Relaxed structures: P21/m MoTe2(001) on P6/mmm AlB2(10-12)

5 cells of MoTe2(001) on 6 of AlB2(10-12), with [100] along [10-1-1]; the film is strained by +2.5% and −3.3% in the plane and +0.8% along its normal. The learned potential PET-MAD placed the film on the substrate, for up to three pairs of terminations. DFT then relaxed up to 6 Å on each side of the interface, with the rest of the substrate held and the rest of the film rigid, and the same atoms of each slab alone.

The interface (48 Al, 96 B, 20 Mo and 40 Te atoms), relaxed in r2SCAN+rVV10:
204
Lattice="0 6.1195 0 -17.9299 0 0 0 0 38.4" pbc="T T F"
B -14.946 4.575 7.504
B -11.957 4.575 7.504
B -8.969 4.575 7.504
B -5.981 4.575 7.504
B -2.992 4.575 7.504
B -0.004 4.575 7.504
B -16.439 5.336 7.754
B -13.451 5.336 7.754
B -10.462 5.336 7.754
B -7.474 5.336 7.754
B -4.486 5.336 7.754
B -1.497 5.336 7.754
Al -16.44 3.091 8.187
Al -13.451 3.091 8.187
Al -10.463 3.091 8.187
Al -7.475 3.091 8.187
Al -4.487 3.091 8.187
Al -1.498 3.091 8.187
B -16.439 0.769 8.615
B -13.45 0.769 8.615
B -10.462 0.769 8.615
B -7.474 0.769 8.615
B -4.485 0.769 8.615
B -1.497 0.769 8.615
B -14.944 1.443 9.118
B -11.956 1.443 9.118
B -8.967 1.443 9.118
B -5.979 1.443 9.118
B -2.991 1.443 9.118
B -0.003 1.443 9.118
Al -14.944 5.315 9.58
Al -11.955 5.315 9.58
Al -8.967 5.315 9.58
Al -5.979 5.315 9.58
Al -2.99 5.315 9.58
Al -0.002 5.315 9.58
B -14.941 2.863 10.107
B -11.952 2.863 10.107
B -8.964 2.863 10.107
B -5.976 2.863 10.107
B -2.987 2.863 10.107
B 0.001 2.863 10.107
B -16.435 3.596 10.547
B -13.447 3.596 10.547
B -10.459 3.596 10.547
B -7.47 3.596 10.547
B -4.482 3.596 10.547
B -1.494 3.596 10.547
Al -16.438 1.297 10.946
Al -13.45 1.297 10.946
Al -10.461 1.297 10.946
Al -7.473 1.297 10.946
Al -4.485 1.297 10.946
Al -1.496 1.297 10.946
B -16.433 5.085 11.405
B -13.445 5.085 11.405
B -10.457 5.085 11.405
B -7.468 5.085 11.405
B -4.48 5.085 11.405
B -1.492 5.085 11.405
B -14.94 5.811 11.886
B -11.952 5.811 11.886
B -8.964 5.811 11.886
B -5.975 5.811 11.886
B -2.987 5.811 11.886
B 0.001 5.811 11.886
Al -14.942 3.483 12.336
Al -11.953 3.483 12.336
Al -8.965 3.483 12.336
Al -5.977 3.483 12.336
Al -2.988 3.483 12.336
Al 0 3.483 12.336
B -14.942 1.153 12.796
B -11.953 1.153 12.796
B -8.965 1.153 12.796
B -5.977 1.153 12.796
B -2.988 1.153 12.796
B 0 1.153 12.796
B -13.444 1.881 13.249
B -16.434 1.881 13.252
B -10.458 1.875 13.279
B -7.473 1.878 13.27
B -4.485 1.878 13.253
B -1.496 1.878 13.259
Al -16.421 5.65 13.735
Al -1.502 5.646 13.729
Al -7.47 5.662 13.747
Al -13.438 5.64 13.787
Al -4.489 5.642 13.766
Al -10.463 5.661 13.757
B -16.436 3.368 14.132
B -13.44 3.368 14.15
B -4.487 3.366 14.143
B -1.495 3.367 14.136
B -10.45 3.367 14.17
B -7.475 3.369 14.162
B -14.946 4.074 14.618
B -11.942 4.083 14.635
B -8.96 4.096 14.624
B -5.98 4.079 14.623
B -2.987 4.071 14.611
B -0.002 4.074 14.598
Al -17.921 1.746 15.038
Al -14.918 1.785 15.075
Al -11.986 1.795 15.107
Al -8.961 1.77 15.089
Al -5.954 1.776 15.088
Al -2.999 1.758 15.056
B -14.941 5.535 15.549
B -2.992 5.533 15.542
B 0.001 5.544 15.509
B -11.951 5.537 15.587
B -5.974 5.534 15.57
B -8.959 5.559 15.565
B -16.442 0.129 15.993
B -13.453 0.104 16.034
B -4.479 0.097 16.049
B -1.49 0.109 16.035
B -10.452 0.095 16.121
B -7.458 0.115 16.075
B -16.445 1.681 16.847
B -1.478 1.688 16.848
Al -10.5 3.983 16.799
Al -7.436 4.024 16.835
Al -1.49 4.009 16.77
B -13.464 1.679 16.88
B -7.45 1.697 16.924
B -4.46 1.691 16.865
Al -16.398 4.023 16.851
B -10.458 1.671 16.968
B -17.924 2.432 17.147
B -14.963 2.388 17.201
B -11.972 2.405 17.247
B -8.954 2.441 17.208
B -5.939 2.44 17.204
B -2.96 2.418 17.159
Al -4.414 4.066 17.275
Al -13.518 3.944 17.666
Al -17.912 0.181 17.88
Al -12.085 0.223 17.936
Al -2.907 0.24 17.945
Al -8.898 0.26 17.937
Al -15.047 0.209 17.955
Al -5.843 0.285 18.019
Te -17.865 3.513 20.072
Te -7.113 3.524 20.213
Te -3.55 3.488 20.187
Te -10.546 3.555 20.203
Te -14.117 3.413 20.354
Te -1.712 0.519 20.633
Te -15.988 0.452 20.775
Te -12.321 0.528 20.83
Te -8.845 0.542 20.797
Te -5.31 0.496 20.828
Mo -16.216 2.928 22.079
Mo -5.33 2.945 22.129
Mo -1.672 2.923 22.059
Mo -12.164 2.947 22.206
Mo -8.845 2.94 22.197
Mo -0.004 5.124 22.239
Mo -3.348 5.129 22.285
Mo -14.039 5.13 22.352
Mo -7.199 5.141 22.353
Mo -10.558 5.153 22.393
Te -3.441 1.443 23.646
Te -14.207 1.542 23.588
Te -17.842 1.426 23.663
Te -7.063 1.445 23.743
Te -10.58 1.445 23.837
Te -16.027 4.596 24.153
Te -5.239 4.6 24.202
Te -1.657 4.496 24.267
Te -8.831 4.532 24.381
Te -12.364 4.561 24.356
Te -15.985 1.556 27.313
Te -12.399 1.556 27.313
Te -8.812 1.556 27.313
Te -5.227 1.556 27.313
Te -1.641 1.556 27.313
Te -17.783 4.584 27.893
Te -14.197 4.584 27.893
Te -10.611 4.584 27.893
Te -7.025 4.584 27.893
Te -3.439 4.584 27.893
Mo -17.78 2.156 29.266
Mo -14.194 2.156 29.266
Mo -10.608 2.156 29.266
Mo -7.022 2.156 29.266
Mo -3.436 2.156 29.266
Mo -15.982 6.066 29.475
Mo -12.396 6.066 29.475
Mo -8.81 6.066 29.475
Mo -5.224 6.066 29.475
Mo -1.638 6.066 29.475
Te -15.984 3.639 30.874
Te -12.398 3.639 30.874
Te -8.812 3.639 30.874
Te -5.226 3.639 30.874
Te -1.64 3.639 30.874
Te -17.776 0.549 31.429
Te -14.19 0.549 31.429
Te -10.604 0.549 31.429
Te -7.018 0.549 31.429
Te -3.432 0.549 31.429

The strained slab of P21/m MoTe2(001) alone (20 Mo and 40 Te atoms), relaxed in r2SCAN+rVV10:
60
Lattice="0 6.1195 0 -17.9299 0 0 0 0 25.6" pbc="T T F"
Te -17.669 3.534 7.141
Te -14.086 3.531 7.139
Te -10.5 3.531 7.147
Te -6.914 3.536 7.15
Te -3.325 3.535 7.146
Te -15.877 0.512 7.717
Te -12.292 0.51 7.721
Te -8.708 0.511 7.728
Te -5.118 0.515 7.725
Te -1.531 0.515 7.721
Mo -15.877 2.947 9.084
Mo -12.301 2.947 9.086
Mo -8.71 2.948 9.091
Mo -5.115 2.952 9.09
Mo -1.528 2.95 9.087
Mo -17.669 5.144 9.307
Mo -14.091 5.141 9.306
Mo -10.504 5.14 9.311
Mo -6.91 5.145 9.313
Mo -3.318 5.145 9.311
Te -17.67 1.459 10.659
Te -14.089 1.456 10.658
Te -10.503 1.458 10.66
Te -6.91 1.463 10.66
Te -3.323 1.461 10.66
Te -15.879 4.556 11.254
Te -12.297 4.556 11.254
Te -8.707 4.557 11.257
Te -5.117 4.561 11.257
Te -1.53 4.56 11.257
Te -15.876 1.712 14.253
Te -12.29 1.712 14.253
Te -8.704 1.712 14.253
Te -5.117 1.712 14.253
Te -1.532 1.712 14.253
Te -17.674 4.741 14.833
Te -14.088 4.741 14.833
Te -10.502 4.741 14.833
Te -6.916 4.741 14.833
Te -3.33 4.741 14.833
Mo -17.671 2.312 16.206
Mo -14.085 2.312 16.206
Mo -10.499 2.312 16.206
Mo -6.913 2.312 16.206
Mo -3.327 2.312 16.206
Mo -15.873 0.103 16.415
Mo -12.287 0.103 16.415
Mo -8.701 0.103 16.415
Mo -5.115 0.103 16.415
Mo -1.529 0.103 16.415
Te -15.875 3.796 17.814
Te -12.289 3.796 17.814
Te -8.703 3.796 17.814
Te -5.117 3.796 17.814
Te -1.531 3.796 17.814
Te -17.667 0.706 18.369
Te -14.081 0.706 18.369
Te -10.495 0.706 18.369
Te -6.909 0.706 18.369
Te -3.323 0.706 18.369

The interface (48 Al, 96 B, 20 Mo and 40 Te atoms), relaxed in r2SCAN+rVV10:
204
Lattice="0 6.1195 0 -17.9299 0 0 0 0 38.4" pbc="T T F"
B -14.946 4.575 7.503
B -11.957 4.575 7.503
B -8.969 4.575 7.503
B -5.981 4.575 7.503
B -2.992 4.575 7.503
B -0.004 4.575 7.503
B -16.439 5.336 7.753
B -13.451 5.336 7.753
B -10.462 5.336 7.753
B -7.474 5.336 7.753
B -4.486 5.336 7.753
B -1.497 5.336 7.753
Al -16.44 3.091 8.186
Al -13.451 3.091 8.186
Al -10.463 3.091 8.186
Al -7.475 3.091 8.186
Al -4.487 3.091 8.186
Al -1.498 3.091 8.186
B -16.439 0.769 8.614
B -13.45 0.769 8.614
B -10.462 0.769 8.614
B -7.474 0.769 8.614
B -4.485 0.769 8.614
B -1.497 0.769 8.614
B -14.944 1.443 9.117
B -11.956 1.443 9.117
B -8.967 1.443 9.117
B -5.979 1.443 9.117
B -2.991 1.443 9.117
B -0.003 1.443 9.117
Al -14.944 5.315 9.579
Al -11.955 5.315 9.579
Al -8.967 5.315 9.579
Al -5.979 5.315 9.579
Al -2.99 5.315 9.579
Al -0.002 5.315 9.579
B -14.941 2.863 10.106
B -11.952 2.863 10.106
B -8.964 2.863 10.106
B -5.976 2.863 10.106
B -2.987 2.863 10.106
B 0.001 2.863 10.106
B -16.435 3.596 10.546
B -13.447 3.596 10.546
B -10.459 3.596 10.546
B -7.47 3.596 10.546
B -4.482 3.596 10.546
B -1.494 3.596 10.546
Al -16.438 1.297 10.945
Al -13.45 1.297 10.945
Al -10.461 1.297 10.945
Al -7.473 1.297 10.945
Al -4.485 1.297 10.945
Al -1.496 1.297 10.945
B -16.433 5.085 11.404
B -13.445 5.085 11.404
B -10.457 5.085 11.404
B -7.468 5.085 11.404
B -4.48 5.085 11.404
B -1.492 5.085 11.404
B -14.94 5.811 11.885
B -11.952 5.811 11.885
B -8.964 5.811 11.885
B -5.975 5.811 11.885
B -2.987 5.811 11.885
B 0.001 5.811 11.885
Al -14.942 3.483 12.335
Al -11.953 3.483 12.335
Al -8.965 3.483 12.335
Al -5.977 3.483 12.335
Al -2.988 3.483 12.335
Al 0 3.483 12.335
B -14.942 1.153 12.795
B -11.953 1.153 12.795
B -8.965 1.153 12.795
B -5.977 1.153 12.795
B -2.988 1.153 12.795
B 0 1.153 12.795
B -16.438 1.881 13.247
B -7.467 1.882 13.246
B -13.451 1.878 13.258
B -10.458 1.879 13.255
B -4.482 1.874 13.283
B -1.497 1.885 13.251
Al -13.463 5.653 13.734
Al -10.451 5.651 13.73
Al -16.446 5.643 13.786
Al -7.466 5.641 13.776
Al -4.484 5.664 13.755
Al -1.488 5.659 13.768
B -16.438 3.37 14.139
B -13.449 3.366 14.138
B -10.463 3.366 14.136
B -7.469 3.368 14.148
B -1.5 3.376 14.142
B -4.481 3.368 14.163
B -14.938 4.076 14.615
B -11.955 4.073 14.6
B -8.973 4.073 14.618
B -5.973 4.084 14.631
B -2.991 4.098 14.614
B -0.004 4.086 14.612
Al -11.96 1.732 15.043
Al -17.914 1.822 15.096
Al -14.967 1.773 15.074
Al -8.945 1.769 15.053
Al -6.007 1.773 15.103
Al -2.963 1.784 15.091
B -11.958 5.539 15.51
B -8.967 5.54 15.539
B -14.95 5.537 15.552
B -5.973 5.534 15.585
B -0.003 5.536 15.579
B -2.985 5.555 15.575
B -16.435 0.111 16.037
B -13.444 0.106 16.026
B -10.474 0.109 16.026
B -7.474 0.091 16.036
B -1.49 0.134 16.033
B -4.482 0.099 16.138
Al -4.506 3.96 16.669
B -10.476 1.681 16.843
Al -13.462 3.999 16.767
Al -10.444 3.998 16.75
B -16.419 1.693 16.879
B -13.435 1.673 16.852
B -7.492 1.684 16.853
B -1.477 1.715 16.898
B -4.49 1.678 16.987
B -11.954 2.43 17.147
B -17.899 2.434 17.23
B -14.907 2.395 17.195
B -8.995 2.399 17.161
B -6.008 2.423 17.232
B -2.986 2.451 17.213
Al -1.452 4.08 17.233
Al -16.341 3.987 17.598
Al -7.557 3.976 17.579
Al -11.948 0.208 17.939
Al -9.032 0.206 17.882
Al -17.85 0.254 17.942
Al -2.898 0.29 17.939
Al -14.857 0.225 17.955
Al -6.151 0.269 17.996
Te -12.034 3.519 20.035
Te -4.735 3.536 20.191
Te -1.339 3.495 20.225
Te -15.727 3.414 20.328
Te -8.325 3.408 20.271
Te -10.236 0.491 20.624
Te -13.871 0.457 20.745
Te -6.567 0.447 20.85
Te -17.492 0.501 20.828
Te -3.046 0.511 20.791
Mo -10.367 2.909 22.042
Mo -13.662 2.916 22.068
Mo -6.419 2.918 22.15
Mo -17.637 2.911 22.214
Mo -3.039 2.906 22.203
Mo -11.954 5.116 22.228
Mo -8.586 5.103 22.279
Mo -15.762 5.097 22.356
Mo -4.681 5.111 22.363
Mo -1.337 5.126 22.387
Te -15.622 1.493 23.611
Te -8.465 1.473 23.569
Te -12.023 1.411 23.686
Te -4.819 1.409 23.781
Te -1.318 1.409 23.842
Te -10.286 4.481 24.246
Te -13.809 4.557 24.171
Te -6.675 4.598 24.191
Te -17.457 4.538 24.351
Te -3.052 4.507 24.388
Te -17.454 1.806 27.308
Te -13.868 1.806 27.308
Te -10.283 1.806 27.308
Te -6.697 1.806 27.308
Te -3.111 1.806 27.308
Te -15.654 4.836 27.886
Te -12.068 4.836 27.886
Te -8.482 4.836 27.886
Te -4.896 4.836 27.886
Te -1.311 4.836 27.886
Mo -15.66 2.41 29.258
Mo -12.074 2.41 29.258
Mo -8.488 2.41 29.258
Mo -4.902 2.41 29.258
Mo -1.316 2.41 29.258
Mo -17.444 0.204 29.466
Mo -13.858 0.204 29.466
Mo -10.272 0.204 29.466
Mo -6.686 0.204 29.466
Mo -3.1 0.204 29.466
Te -17.445 3.891 30.866
Te -13.859 3.891 30.866
Te -10.273 3.891 30.866
Te -6.686 3.891 30.866
Te -3.1 3.891 30.866
Te -15.648 0.805 31.422
Te -12.062 0.805 31.422
Te -8.476 0.805 31.422
Te -4.89 0.805 31.422
Te -1.304 0.805 31.422

The strained slab of P21/m MoTe2(001) alone (20 Mo and 40 Te atoms), relaxed in r2SCAN+rVV10:
60
Lattice="0 6.1195 0 -17.9299 0 0 0 0 25.6" pbc="T T F"
Te -15.715 3.946 7.146
Te -1.366 3.943 7.144
Te -12.129 3.947 7.151
Te -8.54 3.949 7.153
Te -4.953 3.942 7.153
Te -17.506 0.921 7.722
Te -13.924 0.922 7.728
Te -10.335 0.923 7.731
Te -6.745 0.919 7.731
Te -3.16 0.918 7.728
Mo -17.508 3.356 9.089
Mo -13.927 3.359 9.09
Mo -10.338 3.361 9.094
Mo -6.746 3.356 9.094
Mo -3.15 3.355 9.09
Mo -4.948 5.55 9.318
Mo -1.361 5.55 9.314
Mo -15.718 5.552 9.315
Mo -12.135 5.554 9.318
Mo -8.542 5.554 9.319
Te -15.714 1.869 10.663
Te -12.13 1.873 10.663
Te -8.544 1.874 10.664
Te -4.951 1.869 10.662
Te -1.365 1.867 10.664
Te -17.505 4.955 11.262
Te -13.925 4.958 11.261
Te -10.336 4.962 11.262
Te -6.746 4.955 11.263
Te -3.156 4.956 11.26
Te -17.511 1.708 14.26
Te -13.925 1.708 14.26
Te -10.339 1.708 14.26
Te -6.753 1.708 14.26
Te -3.167 1.708 14.26
Te -15.711 4.738 14.838
Te -12.125 4.738 14.838
Te -8.539 4.738 14.838
Te -4.953 4.738 14.838
Te -1.367 4.738 14.838
Mo -15.716 2.312 16.21
Mo -12.13 2.312 16.21
Mo -8.544 2.312 16.21
Mo -4.958 2.312 16.21
Mo -1.372 2.312 16.21
Mo -17.5 0.106 16.418
Mo -13.914 0.106 16.418
Mo -10.328 0.106 16.418
Mo -6.742 0.106 16.418
Mo -3.156 0.106 16.418
Te -17.501 3.793 17.819
Te -13.915 3.793 17.819
Te -10.329 3.793 17.819
Te -6.743 3.793 17.819
Te -3.157 3.793 17.819
Te -15.704 0.707 18.375
Te -12.118 0.707 18.375
Te -8.532 0.707 18.375
Te -4.946 0.707 18.375
Te -1.36 0.707 18.375

The interface (48 Al, 96 B, 20 Mo and 40 Te atoms), relaxed in r2SCAN+rVV10:
204
Lattice="0 6.1195 0 -17.9299 0 0 0 0 38.4" pbc="T T F"
Al -14.944 0.744 7.538
Al -11.956 0.744 7.538
Al -8.967 0.744 7.538
Al -5.979 0.744 7.538
Al -2.991 0.744 7.538
Al -0.002 0.744 7.538
B -14.946 4.585 8.174
B -11.958 4.585 8.174
B -8.97 4.585 8.174
B -5.981 4.585 8.174
B -2.993 4.585 8.174
B -0.005 4.585 8.174
B -16.44 5.321 8.475
B -13.451 5.321 8.475
B -10.463 5.321 8.475
B -7.475 5.321 8.475
B -4.486 5.321 8.475
B -1.498 5.321 8.475
Al -16.445 3.047 8.659
Al -13.457 3.047 8.659
Al -10.468 3.047 8.659
Al -7.48 3.047 8.659
Al -4.492 3.047 8.659
Al -1.503 3.047 8.659
B -16.434 0.739 9.352
B -13.446 0.739 9.352
B -10.458 0.739 9.352
B -7.469 0.739 9.352
B -4.481 0.739 9.352
B -1.493 0.739 9.352
B -14.941 1.444 9.829
B -11.953 1.444 9.829
B -8.964 1.444 9.829
B -5.976 1.444 9.829
B -2.988 1.444 9.829
B 0.001 1.444 9.829
Al -14.943 5.212 10.308
Al -11.955 5.212 10.308
Al -8.966 5.212 10.308
Al -5.978 5.212 10.308
Al -2.99 5.212 10.308
Al -0.001 5.212 10.308
B -14.94 2.881 10.779
B -11.952 2.881 10.779
B -8.963 2.881 10.779
B -5.975 2.881 10.779
B -2.987 2.881 10.779
B 0.002 2.881 10.779
B -16.435 3.603 11.24
B -13.447 3.603 11.24
B -10.458 3.603 11.24
B -7.47 3.603 11.24
B -4.482 3.603 11.24
B -1.493 3.603 11.24
Al -16.439 1.305 11.656
Al -13.45 1.305 11.656
Al -10.462 1.305 11.656
Al -7.474 1.305 11.656
Al -4.485 1.305 11.656
Al -1.497 1.305 11.656
B -16.435 5.087 12.117
B -13.446 5.087 12.117
B -10.458 5.087 12.117
B -7.47 5.087 12.117
B -4.481 5.087 12.117
B -1.493 5.087 12.117
B -14.942 5.813 12.582
B -11.953 5.813 12.582
B -8.965 5.813 12.582
B -5.977 5.813 12.582
B -2.988 5.813 12.582
B 0 5.813 12.582
Al -14.942 3.483 13.043
Al -11.953 3.483 13.043
Al -8.965 3.483 13.043
Al -5.977 3.483 13.043
Al -2.988 3.483 13.043
Al 0 3.483 13.043
B -8.971 1.149 13.488
B -5.977 1.148 13.476
B -2.984 1.149 13.488
B -17.927 1.153 13.5
B -14.942 1.157 13.506
B -11.958 1.153 13.5
B -10.467 1.88 13.948
B -7.477 1.873 13.926
B -4.478 1.873 13.926
B -1.488 1.88 13.947
B -16.434 1.892 13.962
B -13.45 1.893 13.962
Al -7.481 5.66 14.433
Al -4.475 5.66 14.432
Al -16.431 5.7 14.478
Al -13.452 5.701 14.479
Al -10.471 5.682 14.456
Al -1.483 5.68 14.455
B -7.48 3.335 14.839
B -4.475 3.335 14.838
B -10.47 3.337 14.878
B -1.484 3.336 14.877
B -16.433 3.353 14.896
B -13.451 3.354 14.898
B -5.978 4.083 15.226
B -14.942 4.114 15.312
B -11.955 4.104 15.301
B -8.973 4.083 15.266
B -2.982 4.082 15.264
B 0.002 4.104 15.3
Al -5.978 1.641 15.749
Al -2.99 1.689 15.846
Al -11.938 1.744 15.927
Al -8.963 1.693 15.851
Al -0.017 1.742 15.924
Al -14.942 1.761 15.94
B -8.972 5.539 16.205
B -5.977 5.532 16.155
B -2.984 5.536 16.202
B -14.942 5.585 16.283
B -11.951 5.573 16.265
B -0.003 5.572 16.262
B -7.466 0.118 16.661
B -4.488 0.117 16.66
B -16.444 0.212 16.714
B -13.441 0.213 16.716
B -10.443 0.181 16.688
B -1.512 0.178 16.686
Al -10.377 4 17.325
Al -7.404 3.965 17.263
Al -4.544 3.96 17.253
Al -1.58 3.997 17.324
Al -16.472 4.027 17.363
Al -13.414 4.03 17.371
B -7.421 1.65 17.471
B -4.532 1.647 17.468
B -16.467 1.741 17.649
B -10.383 1.714 17.61
B -1.572 1.71 17.605
B -13.42 1.742 17.65
B -5.976 2.418 17.757
B -8.86 2.429 17.987
B -3.093 2.427 17.978
B -0.074 2.449 18.105
B -14.944 2.462 18.138
B -11.883 2.45 18.108
Te -9.738 5.45 19.736
Te -2.231 5.447 19.737
Te -5.988 5.588 19.839
Te -16.684 5.458 19.858
Te -13.218 5.46 19.871
Te -7.956 2.416 20.344
Te -4.022 2.415 20.338
Te -11.51 2.383 20.435
Te -0.462 2.383 20.432
Te -14.949 2.386 20.501
Mo -8.026 6.076 21.65
Mo -3.946 6.077 21.648
Mo -0.547 6.087 21.746
Mo -14.965 6.088 21.806
Mo -11.409 6.088 21.75
Mo -9.724 3.889 21.919
Mo -5.975 3.929 21.865
Mo -2.26 3.888 21.918
Mo -16.718 3.898 22.022
Mo -13.182 3.9 22.028
Te -5.984 1.37 23.032
Te -9.607 1.453 23.313
Te -2.362 1.452 23.307
Te -16.743 1.458 23.374
Te -13.163 1.455 23.369
Te -7.8 4.459 23.788
Te -4.169 4.465 23.793
Te -0.592 4.496 23.943
Te -14.954 4.493 23.986
Te -11.38 4.501 23.951
Te -14.951 1.325 26.909
Te -11.365 1.325 26.909
Te -7.779 1.325 26.909
Te -4.193 1.325 26.909
Te -0.607 1.325 26.909
Te -16.75 4.415 27.489
Te -13.164 4.415 27.489
Te -9.578 4.415 27.489
Te -5.992 4.415 27.489
Te -2.406 4.415 27.489
Mo -16.746 0.724 28.862
Mo -13.16 0.724 28.862
Mo -9.574 0.724 28.862
Mo -5.988 0.724 28.862
Mo -2.402 0.724 28.862
Mo -14.948 2.934 29.071
Mo -11.362 2.934 29.071
Mo -7.776 2.934 29.071
Mo -4.19 2.934 29.071
Mo -0.604 2.934 29.071
Te -14.95 5.361 30.47
Te -11.364 5.361 30.47
Te -7.778 5.361 30.47
Te -4.192 5.361 30.47
Te -0.606 5.361 30.47
Te -16.742 2.331 31.025
Te -13.156 2.331 31.025
Te -9.57 2.331 31.025
Te -5.984 2.331 31.025
Te -2.398 2.331 31.025
